Relaxed structures: Sr3LaFe4O12

One point defect at a time was put into Sr3LaFe4O12: Sr vacancy; C interstitial. The perfect cell has 40 atoms. Its lattice was held, and the atoms relaxed.

Sr3LaFe4O12 (Im-3m), spin-polarized, relaxed in r2SCAN:
{"group": "Im-3m", "cell": {"a": 7.684}, "sites": [["Fe", "8c", 0.25, 0.25, 0.25], ["La", "2a", 0, 0, 0], ["O", "24h", 0, 0.2468, 0.2468], ["Sr", "6b", 0, 0, 0.5]]}

Sr3LaFe4O12 (Im-3m), spin-polarized, relaxed in PBEsol:
{"group": "Im-3m", "cell": {"a": 7.578}, "sites": [["Fe", "8c", 0.25, 0.25, 0.25], ["La", "2a", 0, 0, 0], ["O", "24h", 0, 0.247, 0.247], ["Sr", "6b", 0, 0, 0.5]]}

A neutral Sr vacancy in Sr3LaFe4O12 (Im-3m), 40-atom cell, spin-polarized, relaxed in r2SCAN:
{"group": "P4/mmm", "cell": {"a": 7.684, "c": 7.684}, "sites": [["Fe", "8r", 0.2468, 0.2468, 0.2531], ["La", "1a", 0, 0, 0], ["La", "1d", 0.5, 0.5, 0.5], ["O", "4j", 0.2471, 0.2471, 0], ["O", "4k", 0.2591, 0.2591, 0.5], ["O", "8s", 0, 0.2523, 0.2408], ["O", "8t", 0.2529, 0.5, 0.2528], ["Sr", "1c", 0.5, 0.5, 0], ["Sr", "2e", 0, 0.5, 0.5], ["Sr", "2f", 0, 0.5, 0]]}

A neutral Sr vacancy in Sr3LaFe4O12 (Im-3m), 40-atom cell, spin-polarized, relaxed in PBEsol:
{"group": "P4/mmm", "cell": {"a": 7.578, "c": 7.578}, "sites": [["Fe", "8r", 0.2464, 0.2464, 0.2535], ["La", "1a", 0, 0, 0], ["La", "1d", 0.5, 0.5, 0.5], ["O", "4j", 0.247, 0.247, 0], ["O", "4k", 0.2578, 0.2578, 0.5], ["O", "8s", 0, 0.2516, 0.2418], ["O", "8t", 0.2531, 0.5, 0.2532], ["Sr", "1c", 0.5, 0.5, 0], ["Sr", "2e", 0, 0.5, 0.5], ["Sr", "2f", 0, 0.5, 0]]}

A neutral C interstitial in Sr3LaFe4O12 (Im-3m), 40-atom cell, spin-polarized, relaxed in r2SCAN:
41
Lattice="0 -7.6839 0 0 0 7.6839 -7.6839 0 0" pbc="T T T"
La -0.04 -7.564 0
Sr -3.741 -7.306 0
O -1.862 -5.793 0
O -5.766 -5.693 0
Sr -3.71 -4.221 0
Sr -0.053 -3.918 0
O -5.989 -2.031 0
C -4.717 -1.941 0
O -1.528 -1.851 0
O -4.091 -1.905 1.112
O -5.859 -0.016 1.813
Fe -5.8 -5.765 1.935
Fe -1.919 -5.758 1.949
O -0.049 -5.757 1.871
O -2.051 -3.813 1.906
Fe -1.893 -1.917 1.929
O -1.958 -0.013 1.916
O -3.831 -5.766 1.98
O -5.731 -3.833 2.066
Fe -5.924 -1.917 2.181
O -0.046 -1.941 2.32
Sr -0.089 -7.564 3.842
Sr -3.797 -7.538 3.842
O -5.808 -5.845 3.842
O -1.91 -5.724 3.842
La -3.849 -3.982 3.842
Sr -0.079 -3.965 3.842
O -2.393 -1.97 3.842
O -5.096 -1.866 3.842
O -0.046 -1.941 5.364
Fe -5.924 -1.917 5.503
O -5.731 -3.833 5.618
Fe -5.8 -5.765 5.749
O -3.831 -5.766 5.704
Fe -1.919 -5.758 5.735
O -0.049 -5.757 5.813
O -2.051 -3.813 5.778
Fe -1.893 -1.917 5.755
O -1.958 -0.013 5.768
O -5.859 -0.016 5.871
O -4.091 -1.905 6.572

A neutral C interstitial in Sr3LaFe4O12 (Im-3m), 40-atom cell, spin-polarized, relaxed in PBEsol (doubtful):
41
Lattice="0 -7.5783 0 0 0 7.5783 -7.5783 0 0" pbc="T T T"
La -0.034 -7.453 0
Sr -3.671 -7.193 0
O -5.685 -5.653 0
O -1.81 -5.705 0
Sr -3.648 -4.165 0
Sr -0.042 -3.878 0
O -5.932 -1.969 0
C -4.647 -1.901 0
O -1.487 -1.842 0
O -4.036 -1.874 1.127
O -5.78 -0.051 1.815
Fe -5.727 -5.682 1.92
Fe -1.876 -5.683 1.94
O -0.018 -5.676 1.86
O -2.007 -3.756 1.893
Fe -1.822 -1.891 1.906
O -1.915 -0.021 1.883
O -3.799 -5.68 1.965
O -5.663 -3.745 1.991
Fe -5.855 -1.899 2.094
O -0.034 -1.915 2.285
Sr -3.778 -7.466 3.789
Sr -0.047 -7.479 3.789
O -5.728 -5.727 3.789
O -1.886 -5.659 3.789
La -3.8 -3.911 3.789
Sr -0.052 -3.9 3.789
O -5.255 -1.851 3.789
O -2.391 -1.938 3.789
O -0.034 -1.915 5.293
Fe -5.855 -1.899 5.485
O -3.799 -5.68 5.614
Fe -1.876 -5.683 5.638
O -5.663 -3.745 5.588
Fe -5.727 -5.682 5.658
O -0.018 -5.676 5.718
O -2.007 -3.756 5.685
Fe -1.822 -1.891 5.672
O -1.915 -0.021 5.695
O -5.78 -0.051 5.763
O -4.036 -1.874 6.452
